Crystal record: Pd7Cu2 (P-31m)

The starting structure is a guess, made by putting other elements into a known structure and scaling its cell.

How was it computed?
Structure relaxed by r2SCAN in our DFT code. Relaxed separately: PBEsol (our DFT code), the machine-learned potential SevenNet-l3i5 and the hybrid HSE06 (our DFT code).

Computing times, on virtual CPUs of a shared AMD EPYC server
Method | k-points | One run
r2SCAN (our DFT code) | 8×8×5 | 67 s on 1 CPU
r2SCAN (GPAW) | 8×8×5 | not given
PBEsol (our DFT code) | 8×8×5 | 41 s on 1 CPU
TASK (VASP) | 8×8×5 | not given
r2SCAN+D3(BJ)-ATM (our DFT code) | 8×8×5 | 28 s on 1 CPU
HSE06 (our DFT code) | 8×8×5 | 39 s on 8 CPUs
SevenNet-l3i5 | n/a | under 1 s on 1 CPU
One run is the wall time to compute the 9-atom cell from scratch, at fixed geometry with those k-points, plus any analysis of its bands, orbitals and charges, which differs between methods.

HSE06 tends to make a metal's bands too wide and its moments too large, so a GGA is often nearer to measurement. The density of states is a broadened average over interpolated bands, and can be 20% or more from the value at the Fermi level itself.

What does the calculation predict?
Property | Method and value
Formation energy (eV/atom) | r2SCAN gives −0.048, PBEsol gives −0.038, SevenNet-l3i5 gives −0.061, HSE06 gives −0.097
Bulk modulus (GPa) | PBEsol gives 196, SevenNet-l3i5 gives 163, HSE06 gives 165
Density of states within 0.4 eV of E_F (states/eV per atom) | r2SCAN gives 1.27, PBEsol gives 1.34, HSE06 gives 0.83
Shear modulus (GPa) | PBEsol gives 60, SevenNet-l3i5 gives 49, HSE06 gives 37

What is known of its stability?
At 0 K, PBEsol finds no imaginary vibration at the zone centre.

Where are the atoms?
The crystal is trigonal (P-31m). Its primitive cell in fractional coordinates:
a, b, c = 4.722, 4.722, 6.642 Å; α, β, γ = 90°, 90°, 120°
Cu 0.3333 0.6667 0
Cu 0.6667 0.3333 0
Pd 0 0 0
Pd 0.3364 0 0.3259
Pd 0.6636 0 0.6741
Pd 0 0.3364 0.3259
Pd 0 0.6636 0.6741
Pd 0.6636 0.6636 0.3259
Pd 0.3364 0.3364 0.6741